Relaxed point defects in Ir3La13O24 (R-3)

Each is one defect in a periodic cell, named by the atoms that it adds and removes. Nearby atoms may have rearranged, and its site needn't be the most stable one. Unless it was free, the lattice is the bulk crystal's, which may come from another functional.

La in place of one O atom (Ir6La27O47, charge +5), relaxed in r2SCAN:
80
Lattice="-5.1977 -9.0027 0 -10.3954 0 0 0 -6.0018 -13.7264" pbc="T T T"
La -7.756 -8.584 -13.677
O -12.069 -11.564 -13.63
La -4.37 -11.57 -13.481
La -3.603 -6.941 -13.51
La -11.235 -9.145 -13.305
O -9.784 -13.731 -13.163
O -9.258 -10.485 -13.163
O -8.544 -6.367 -12.824
O -5.826 -13.258 -12.7
O -1.125 -7.148 -12.359
Ir -10.44 -11.964 -12.262
O -7.306 -8.616 -11.4
O -11.729 -13.396 -11.344
O -8.612 -12.317 -11.238
O -4.379 -11.134 -11.234
O -11.147 -10.213 -11.201
O -3.782 -7.318 -11.222
La -8.047 -6.423 -10.502
La -6.014 -12.803 -10.378
La -8.809 -10.149 -10.292
La -4.492 -5.263 -10.258
La -5.207 -9 -10.238
La -11.978 -7.829 -10.122
La -12.79 -11.588 -10.028
O -6.621 -10.768 -9.33
O -9.638 -7.768 -9.327
O -6.061 -6.93 -9.309
O -9.155 -4.535 -9.288
O -1.828 -5.684 -9.224
O -13.436 -9.385 -9.112
Ir -10.297 -6.022 -8.28
O -9.593 -10.61 -8.2
O -4.66 -4.817 -8.01
O -12.274 -11.681 -7.745
O -11.395 -7.453 -7.201
O -8.57 -6.328 -7.157
O -10.918 -4.367 -7.202
Ir -10.389 -12.06 -7.008
La -6.527 -11.087 -7.027
La -6.114 -6.538 -6.963
La -9.292 -8.689 -6.871
La -2.605 -5.575 -6.866
La -12.827 -9.443 -6.838
La -8.604 -3.98 -6.655
O -3.196 -3.271 -6.473
O -6.852 -8.809 -6.357
O -3.989 -7.523 -6.203
O -14.717 -10.743 -6.138
O -10.827 -10.455 -5.647
O -6.049 -4.436 -5.552
Ir -5.119 -9.02 -5.246
O -9.517 -8.315 -4.486
La -4.115 -3.217 -4.469
O -6.288 -10.534 -4.308
O -13.597 -9.251 -4.251
O -5.953 -7.307 -4.287
O -2.286 -5.151 -4.285
O -8.976 -4.297 -4.27
La -10.211 -6.262 -4.08
La -11.252 -9.592 -3.388
La -3.75 -7.123 -3.416
La -9.418 -2.179 -3.386
La -6.857 -5.03 -3.334
La -7.531 -8.798 -3.206
O -6.969 -2.725 -2.618
O -3.979 -1.645 -2.62
O -11.784 -7.244 -2.542
O -8.424 -6.501 -2.496
O -4.39 -4.763 -2.48
La -12.457 -4.603 -2.117
Ir -5.149 -3.012 -1.562
O -14.431 -7.604 -1.157
O -9.918 -1.856 -1.105
O -7.13 -8.709 -0.9
O -5.87 -1.212 -0.74
O -6.344 -4.511 -0.65
O -3.314 -3.291 -0.529
La -12.108 -8.001 -0.161
La -7.884 -6.464 -0.105
Ir -5.223 -8.997 -0.008

La in place of one O atom (Ir6La27O47, charge -1), loosely relaxed in r2SCAN:
80
Lattice="-5.1977 -9.0027 0 -10.3954 0 0 0 -6.0018 -13.7264" pbc="T T T"
La -3.451 -7.049 -13.594
O -9.679 -13.778 -13.064
O -12.206 -11.924 -13.019
O -3.166 -9.276 -12.777
O -1.125 -7.345 -12.771
O -8.499 -6.489 -12.782
O -5.862 -13.252 -12.601
Ir -10.319 -12.033 -12.069
La -14.062 -13.421 -11.984
O -7.204 -8.784 -11.447
O -10.909 -10.129 -11.285
O -3.848 -7.104 -11.255
O -8.432 -12.278 -11.162
O -4.3 -11.45 -10.871
La -4.992 -9.105 -10.493
La -11.988 -7.779 -10.532
O -7.1 -4.823 -10.422
La -6.316 -12.686 -10.17
La -8.805 -10.14 -10.216
La -4.601 -5.246 -10.18
La -7.863 -6.919 -10.086
La -12.413 -11.397 -10.01
O -1.99 -5.769 -9.353
O -6.606 -10.578 -9.265
O -13.3 -9.298 -9.279
O -9.88 -7.905 -9.319
O -5.82 -7.245 -9.149
Ir -10.388 -5.954 -8.627
O -9.243 -10.611 -7.964
O -4.64 -4.806 -7.899
O -12.317 -11.65 -7.76
O -8.509 -6.219 -7.682
O -0.647 -4.157 -7.709
La -6.906 -10.963 -6.979
La -13.045 -9.392 -6.876
O -11.653 -7.564 -6.908
La -6.135 -6.492 -6.881
Ir -5.228 -3.024 -6.874
La -9.559 -8.469 -6.764
La -2.581 -5.624 -6.832
La -8.789 -3.981 -6.739
O -7.095 -8.672 -6.259
O -14.986 -10.734 -6.21
O -4.101 -7.514 -6.205
O -3.339 -3.365 -5.975
O -11.003 -10.291 -5.827
O -6.452 -4.383 -5.763
Ir -5.273 -8.971 -5.26
O -2.207 -5.629 -4.481
O -9.098 -4.38 -4.515
O -6.516 -10.446 -4.374
O -9.651 -8.067 -4.426
O -13.799 -9.26 -4.281
O -5.916 -7.194 -4.277
La -2.815 -3.381 -3.71
La -11.267 -9.794 -3.586
La -10.438 -6.001 -3.475
La -6.825 -4.763 -3.46
La -9.676 -2.286 -3.366
La -7.652 -8.563 -3.298
La -3.667 -7.092 -3.315
O -7.472 -2.604 -2.792
O -4.389 -4.792 -2.583
O -3.862 -1.477 -2.611
O -11.823 -7.712 -2.51
O -8.271 -6.353 -2.416
O -11.336 -3.965 -2.394
Ir -5.021 -2.959 -1.724
O -9.863 -1.647 -1.114
O -7 -8.609 -1
O -14.249 -7.434 -0.856
O -6.268 -4.401 -0.775
O -5.756 -1.223 -0.839
La -11.803 -8.087 -0.321
La -7.779 -6.355 -0.095
La -4.115 -5.005 -0.113
La -7.735 -2.531 -0.146
Ir -5.183 -8.969 -0.034
O -9.052 -4.34 -0.023
La -11.197 -3.556 -0.039

La in place of one O atom (Ir6La27O47, charge +2, atomic moments summing to 0.9 μB), loosely relaxed in r2SCAN:
80
Lattice="-5.1977 -9.0027 0 -10.3954 0 0 0 -6.0018 -13.7264" pbc="T T T"
La -7.768 -8.576 -13.683
La -3.495 -6.907 -13.662
O -9.145 -10.419 -13.294
O -12.222 -11.778 -13.109
O -9.73 -13.726 -12.993
O -1.227 -7.39 -12.776
O -8.559 -6.445 -12.818
O -5.926 -13.266 -12.704
Ir -10.367 -11.928 -12.144
La -14.551 -13.893 -11.479
O -3.827 -7.326 -11.35
O -11.051 -10.094 -11.282
O -7.237 -8.72 -11.312
O -8.541 -12.227 -11.11
O -4.308 -11.472 -11.111
O -6.936 -4.844 -10.824
La -11.97 -7.805 -10.476
La -5.028 -9.148 -10.349
La -8.912 -10.055 -10.165
La -4.473 -5.317 -10.231
La -6.459 -12.528 -10.102
La -12.483 -11.496 -10.082
La -7.675 -6.874 -9.968
O -9.787 -7.82 -9.423
O -1.965 -5.699 -9.443
O -13.303 -9.381 -9.324
O -6.647 -10.507 -9.183
O -5.663 -7.224 -9.088
Ir -10.342 -5.883 -8.722
O -4.585 -4.769 -7.952
O -9.225 -10.551 -7.919
O -12.277 -11.696 -7.829
O -8.495 -6.162 -7.71
O -0.628 -4.141 -7.739
O -11.636 -7.533 -7.104
Ir -10.395 -12.003 -6.878
La -6.917 -10.948 -6.869
La -12.999 -9.406 -6.905
La -9.545 -8.422 -6.761
La -6.055 -6.473 -6.821
La -2.556 -5.59 -6.809
La -8.744 -3.94 -6.707
O -14.947 -10.721 -6.187
O -7.057 -8.659 -6.18
O -4.037 -7.512 -6.163
O -3.345 -3.333 -5.873
O -11.004 -10.261 -5.835
O -6.407 -4.38 -5.782
Ir -5.209 -8.973 -5.218
O -2.174 -5.596 -4.459
O -8.983 -4.333 -4.464
O -9.651 -8.045 -4.444
O -6.409 -10.468 -4.286
O -13.717 -9.28 -4.271
O -5.878 -7.185 -4.26
La -11.237 -9.702 -3.578
La -2.784 -3.392 -3.583
La -10.408 -5.987 -3.455
La -6.754 -4.864 -3.51
La -7.634 -8.565 -3.352
La -3.613 -7.099 -3.333
La -9.556 -2.291 -3.349
O -7.059 -2.697 -2.555
O -4.002 -1.498 -2.587
O -4.473 -4.764 -2.532
O -11.158 -3.924 -2.455
O -11.801 -7.667 -2.421
O -8.253 -6.355 -2.408
Ir -5.171 -2.968 -1.608
O -7.014 -8.624 -1.07
O -9.807 -1.708 -1.095
O -14.345 -7.502 -0.927
O -6.298 -4.436 -0.592
O -3.344 -3.222 -0.597
O -5.834 -1.24 -0.644
La -11.971 -8.06 -0.174
Ir -5.229 -9.007 -0.085
La -7.814 -6.36 -0.128
La -11.289 -3.503 -0.149
La -4.204 -5.355 -0.002

La in place of one O atom (Ir6La27O47, charge +4, atomic moments summing to 0.4 μB), relaxed in r2SCAN:
80
Lattice="-5.1977 -9.0027 0 -10.3954 0 0 0 -6.0018 -13.7264" pbc="T T T"
Ir -5.203 -14.955 -13.713
La -7.737 -8.565 -13.658
O -12.069 -11.607 -13.532
La -4.389 -11.55 -13.457
La -3.577 -6.952 -13.528
La -11.188 -9.147 -13.437
O -9.762 -13.736 -13.128
O -9.233 -10.477 -13.12
O -8.547 -6.324 -12.758
O -5.869 -13.223 -12.681
O -1.13 -7.181 -12.418
Ir -10.422 -11.96 -12.226
O -7.286 -8.596 -11.375
O -11.692 -13.403 -11.301
O -8.585 -12.306 -11.211
O -4.378 -11.129 -11.215
O -11.149 -10.192 -11.231
O -3.774 -7.329 -11.241
La -8.019 -6.414 -10.458
La -6.028 -12.791 -10.375
La -8.812 -10.127 -10.297
La -4.446 -5.268 -10.251
La -5.192 -8.994 -10.226
La -11.963 -7.848 -10.177
La -12.771 -11.577 -10.046
O -9.642 -7.771 -9.354
O -6.619 -10.751 -9.341
O -6.018 -6.929 -9.294
O -1.832 -5.701 -9.255
O -9.161 -4.526 -9.31
O -13.416 -9.387 -9.121
Ir -10.302 -6.026 -8.317
O -9.561 -10.595 -8.188
O -4.644 -4.812 -8.006
O -12.249 -11.679 -7.755
O -11.403 -7.469 -7.253
O -8.544 -6.325 -7.24
O -10.928 -4.366 -7.244
Ir -10.363 -12.053 -6.997
La -6.552 -11.076 -7.05
La -6.099 -6.526 -6.952
La -9.302 -8.663 -6.862
La -2.598 -5.6 -6.858
La -12.833 -9.453 -6.841
La -8.613 -3.981 -6.696
O -3.178 -3.295 -6.467
O -6.867 -8.796 -6.392
O -14.741 -10.752 -6.173
O -3.986 -7.546 -6.223
O -10.808 -10.451 -5.641
O -5.992 -4.428 -5.547
Ir -5.141 -9.034 -5.267
O -9.559 -8.257 -4.486
O -8.918 -4.315 -4.363
La -4.036 -3.213 -4.435
O -6.338 -10.51 -4.346
O -5.972 -7.317 -4.308
O -2.346 -5.27 -4.317
O -13.65 -9.293 -4.245
La -10.228 -6.206 -3.992
La -11.298 -9.608 -3.396
La -3.789 -7.177 -3.411
La -6.854 -4.998 -3.358
La -9.535 -2.262 -3.353
La -7.57 -8.777 -3.219
O -7.01 -2.716 -2.591
O -4.016 -1.604 -2.607
O -11.798 -7.32 -2.5
O -8.409 -6.49 -2.484
O -4.481 -4.735 -2.529
La -12.534 -4.821 -2.052
Ir -5.174 -2.999 -1.562
O -14.412 -7.543 -1.109
O -9.791 -1.732 -1.056
O -7.108 -8.694 -0.924
O -5.866 -1.203 -0.704
O -6.352 -4.496 -0.633
O -3.333 -3.308 -0.532
La -12.099 -8.021 -0.117
La -7.887 -6.452 -0.106

Ir in place of one O atom (Ir7La26O47, charge +1), loosely relaxed in r2SCAN:
80
Lattice="-5.1977 -9.0027 0 -10.3954 0 0 0 -6.0018 -13.7264" pbc="T T T"
La -4.261 -11.473 -13.688
La -11.373 -9.317 -13.658
La -7.869 -8.565 -13.635
O -12.074 -11.657 -13.51
La -3.57 -6.862 -13.549
O -9.735 -13.657 -13.212
O -9.251 -10.487 -13.136
O -8.567 -6.346 -12.754
O -5.814 -13.228 -12.735
O -1.253 -7.259 -12.553
Ir -10.4 -11.957 -12.229
O -11.654 -13.433 -11.286
O -4.402 -11.09 -11.327
O -7.408 -8.617 -11.311
O -8.566 -12.286 -11.184
O -11.15 -10.19 -11.241
O -3.821 -7.227 -11.216
La -6.034 -12.731 -10.456
La -8.039 -6.398 -10.466
La -5.223 -8.991 -10.35
La -12.006 -7.807 -10.314
La -12.812 -11.573 -10.157
La -8.853 -10.127 -10.222
La -4.429 -5.233 -10.16
O -9.718 -7.757 -9.396
O -9.223 -4.502 -9.383
O -6.599 -10.723 -9.34
O -3.064 -9.366 -9.279
O -6.028 -6.899 -9.319
O -1.911 -5.662 -9.308
Ir -10.398 -5.988 -8.392
O -12.207 -11.669 -7.916
O -9.151 -10.646 -7.941
O -4.545 -4.83 -7.852
O -11.518 -7.428 -7.361
O -8.589 -6.266 -7.374
O -0.67 -4.316 -7.337
La -6.855 -11.094 -7.01
La -12.97 -9.419 -6.986
La -6.148 -6.539 -6.986
Ir -5.184 -3.031 -6.885
La -9.397 -8.546 -6.825
La -8.692 -3.932 -6.757
La -2.624 -5.57 -6.722
O -6.962 -8.775 -6.364
O -14.892 -10.727 -6.311
O -4.03 -7.544 -6.247
O -11.003 -10.247 -5.941
O -6.418 -4.427 -5.839
O -3.356 -3.394 -5.823
Ir -5.177 -9.026 -5.303
O -9.476 -8.256 -4.486
O -13.701 -9.342 -4.351
O -9.001 -4.281 -4.398
O -6.362 -10.547 -4.331
O -5.872 -7.257 -4.328
O -12.43 -5.456 -4.032
La -11.165 -9.838 -3.645
La -10.174 -6.224 -3.624
La -6.727 -4.88 -3.558
La -2.888 -3.313 -3.538
La -9.46 -2.251 -3.376
La -7.488 -8.647 -3.254
La -3.605 -7.174 -3.325
O -11.799 -7.968 -2.586
O -4.579 -4.684 -2.561
O -8.134 -6.421 -2.467
O -7.115 -2.706 -2.543
O -3.999 -1.474 -2.431
Ir -12.015 -5.348 -1.863
Ir -5.244 -2.954 -1.519
O -14.427 -7.632 -1.11
O -9.902 -1.806 -1.121
O -7.065 -8.646 -0.981
O -6.363 -4.422 -0.551
O -5.914 -1.291 -0.469
O -3.529 -3.173 -0.346
La -12.075 -8.099 -0.212
La -7.79 -6.384 -0.125
Ir -5.228 -8.989 -0.017

Ir in place of one O atom (Ir7La26O47, charge -1), loosely relaxed in r2SCAN:
80
Lattice="-5.1977 -9.0027 0 -10.3954 0 0 0 -6.0018 -13.7264" pbc="T T T"
Ir -5.179 -14.939 -13.722
La -7.862 -8.577 -13.688
La -4.225 -11.48 -13.59
La -3.615 -6.906 -13.608
O -9.717 -13.793 -13.037
O -12.302 -11.752 -13.014
O -8.541 -6.293 -12.724
O -5.706 -13.216 -12.604
O -1.179 -7.221 -12.559
Ir -10.397 -12.021 -12.165
O -4.434 -11.048 -11.271
O -7.418 -8.664 -11.332
O -3.813 -7.327 -11.312
O -8.463 -12.263 -11.236
O -11.055 -10.164 -11.242
O -11.653 -13.566 -11.03
La -6.038 -12.703 -10.373
La -11.96 -7.853 -10.362
La -8 -6.413 -10.433
La -5.218 -9.005 -10.305
La -12.773 -11.586 -10.224
La -8.851 -10.144 -10.175
La -4.371 -5.274 -10.21
O -9.707 -7.783 -9.393
O -1.888 -5.701 -9.388
O -9.206 -4.523 -9.405
O -6.614 -10.683 -9.271
O -13.432 -9.369 -9.289
O -5.969 -6.962 -9.293
Ir -10.394 -6.003 -8.434
O -12.225 -11.657 -7.913
O -9.171 -10.587 -7.893
O -4.57 -4.78 -7.908
O -11.535 -7.459 -7.443
O -8.569 -6.268 -7.436
O -0.681 -4.286 -7.439
La -6.869 -11.065 -6.966
La -12.96 -9.439 -6.986
La -6.135 -6.528 -6.993
Ir -5.194 -3.01 -6.881
La -9.443 -8.49 -6.76
La -2.623 -5.588 -6.765
La -8.705 -3.939 -6.764
O -14.895 -10.722 -6.326
O -7.021 -8.744 -6.288
O -4.048 -7.558 -6.311
O -11.006 -10.243 -5.852
O -6.414 -4.437 -5.861
O -3.35 -3.361 -5.849
Ir -5.179 -9.013 -5.312
O -6.36 -10.517 -4.358
O -9.635 -8.081 -4.449
O -2.144 -5.634 -4.439
O -8.976 -4.335 -4.446
O -13.696 -9.291 -4.345
O -5.857 -7.253 -4.337
La -11.239 -9.715 -3.564
La -6.748 -4.887 -3.566
La -2.772 -3.423 -3.578
La -7.587 -8.63 -3.362
La -10.359 -6.017 -3.359
La -3.621 -7.128 -3.328
La -9.531 -2.296 -3.314
O -4.486 -4.769 -2.583
O -7.088 -2.716 -2.598
O -4.004 -1.519 -2.608
O -8.09 -6.479 -2.536
O -11.14 -3.878 -2.462
O -11.804 -7.713 -2.43
Ir -5.206 -3 -1.63
O -14.359 -7.54 -1.064
O -9.822 -1.609 -1.099
O -7.051 -8.749 -1.037
O -6.276 -4.432 -0.561
O -3.452 -3.235 -0.575
O -5.902 -1.285 -0.633
Ir -9.593 -4.795 -0.527
La -12.068 -8.006 -0.103
La -7.622 -6.564 -0.122
La -11.522 -3.265 -0.048

Ir in place of one O atom (Ir7La26O47, charge -3), relaxed in r2SCAN:
80
Lattice="-5.1977 -9.0027 0 -10.3954 0 0 0 -6.0018 -13.7264" pbc="T T T"
Ir -5.189 -14.929 -13.712
La -12.03 -13.984 -13.687
La -7.836 -8.507 -13.719
La -4.218 -11.459 -13.567
La -3.543 -6.913 -13.622
O -9.673 -13.746 -12.972
O -12.219 -11.704 -12.978
O -1.21 -7.301 -12.652
O -8.563 -6.313 -12.71
O -5.702 -13.195 -12.581
Ir -10.245 -11.855 -12.151
O -10.985 -10.059 -11.274
O -7.403 -8.709 -11.332
O -3.825 -7.298 -11.32
O -8.35 -12.214 -11.243
O -4.365 -11.086 -11.244
O -6.677 -4.828 -10.975
La -6.022 -12.708 -10.35
La -11.964 -7.863 -10.422
La -8.048 -6.512 -10.378
La -12.666 -11.656 -10.295
La -5.185 -9.017 -10.319
La -4.487 -5.232 -10.293
La -8.838 -10.16 -10.149
O -1.889 -5.72 -9.39
O -9.228 -4.566 -9.38
O -13.386 -9.378 -9.319
O -9.783 -7.852 -9.321
O -6.567 -10.673 -9.245
O -5.958 -7.045 -9.246
Ir -10.419 -6.033 -8.405
O -4.618 -4.778 -7.952
O -12.228 -11.672 -7.94
O -9.169 -10.603 -7.876
O -11.561 -7.466 -7.386
O -8.575 -6.301 -7.428
O -0.693 -4.299 -7.436
La -6.847 -11.07 -6.96
La -12.954 -9.457 -7.007
La -6.144 -6.532 -6.97
Ir -5.211 -3.024 -6.895
La -2.653 -5.606 -6.789
La -8.704 -3.958 -6.79
La -9.461 -8.501 -6.734
O -14.88 -10.732 -6.359
O -7.036 -8.748 -6.291
O -4.049 -7.578 -6.349
O -3.353 -3.384 -5.939
O -11.011 -10.257 -5.835
O -6.429 -4.44 -5.837
Ir -5.178 -9.024 -5.332
O -2.228 -5.674 -4.457
O -9.027 -4.354 -4.507
O -6.361 -10.517 -4.397
O -9.67 -8.052 -4.443
O -13.716 -9.294 -4.328
O -5.841 -7.274 -4.344
La -2.924 -3.412 -3.65
La -11.268 -9.643 -3.538
La -6.844 -4.859 -3.48
La -7.594 -8.642 -3.375
La -3.65 -7.13 -3.282
La -10.391 -5.943 -3.274
La -9.588 -2.361 -3.258
O -8.066 -6.567 -2.566
O -11.427 -3.786 -2.587
O -7.014 -2.636 -2.632
O -4.01 -1.468 -2.605
O -4.543 -4.776 -2.539
O -11.818 -7.668 -2.344
Ir -5.176 -2.958 -1.602
O -7.028 -8.722 -1.054
O -9.849 -1.548 -1.117
O -14.344 -7.519 -0.999
Ir -9.24 -4.629 -0.88
O -5.852 -1.228 -0.611
O -6.2 -4.356 -0.464
O -3.423 -3.227 -0.531
La -7.642 -6.564 -0.074
La -11.425 -3.415 -0.129

Ir in place of one O atom (Ir7La26O47, charge -2, atomic moments summing to 0.8 μB), loosely relaxed in r2SCAN:
80
Lattice="-5.1977 -9.0027 0 -10.3954 0 0 0 -6.0018 -13.7264" pbc="T T T"
Ir -5.184 -14.949 -13.719
La -7.832 -8.53 -13.698
La -4.216 -11.467 -13.577
La -3.576 -6.933 -13.623
O -9.688 -13.786 -13.021
O -12.257 -11.729 -13.031
O -8.558 -6.295 -12.703
O -5.676 -13.233 -12.565
O -1.205 -7.298 -12.635
Ir -10.34 -11.962 -12.174
O -4.398 -11.065 -11.251
O -11.035 -10.141 -11.252
O -7.396 -8.671 -11.319
O -3.816 -7.321 -11.318
O -8.42 -12.261 -11.232
O -11.745 -13.684 -10.995
La -11.957 -7.867 -10.414
La -8.006 -6.449 -10.4
La -6.027 -12.704 -10.347
La -5.2 -9.009 -10.306
La -12.73 -11.617 -10.236
La -8.84 -10.148 -10.188
La -4.41 -5.27 -10.239
O -9.739 -7.811 -9.375
O -1.886 -5.718 -9.402
O -9.209 -4.537 -9.389
O -6.596 -10.674 -9.264
O -13.401 -9.374 -9.304
O -5.951 -6.998 -9.262
Ir -10.403 -6.016 -8.431
O -12.247 -11.666 -7.91
O -9.184 -10.587 -7.904
O -4.592 -4.777 -7.927
O -0.688 -4.288 -7.451
O -11.546 -7.463 -7.431
O -8.572 -6.279 -7.438
La -6.865 -11.057 -6.973
La -12.959 -9.446 -6.994
La -6.14 -6.517 -6.973
Ir -10.406 -12.015 -6.894
La -2.628 -5.6 -6.771
La -8.714 -3.953 -6.757
La -9.46 -8.487 -6.747
O -14.894 -10.725 -6.341
O -7.035 -8.736 -6.294
O -4.048 -7.564 -6.333
O -3.351 -3.369 -5.927
O -11.008 -10.243 -5.844
O -6.426 -4.429 -5.837
Ir -5.185 -9.012 -5.325
O -6.369 -10.502 -4.387
O -9.671 -8.034 -4.443
O -2.189 -5.657 -4.448
O -9.012 -4.348 -4.446
O -13.718 -9.292 -4.332
O -5.856 -7.253 -4.345
La -11.262 -9.663 -3.553
La -2.884 -3.405 -3.643
La -6.801 -4.873 -3.514
La -7.609 -8.628 -3.386
La -3.638 -7.124 -3.305
La -9.58 -2.328 -3.281
La -10.381 -5.948 -3.242
O -4.523 -4.779 -2.564
O -11.36 -3.79 -2.566
O -7.052 -2.671 -2.619
O -4.016 -1.479 -2.617
O -8.079 -6.524 -2.531
O -11.82 -7.681 -2.375
Ir -5.189 -2.978 -1.625
O -7.024 -8.767 -1.073
O -9.829 -1.588 -1.107
O -14.361 -7.534 -1.026
Ir -9.298 -4.718 -0.568
O -3.432 -3.238 -0.566
O -5.87 -1.253 -0.635
O -6.219 -4.387 -0.505
La -7.591 -6.629 -0.082
La -11.452 -3.375 -0.137
La -12.05 -8.002 -0.032
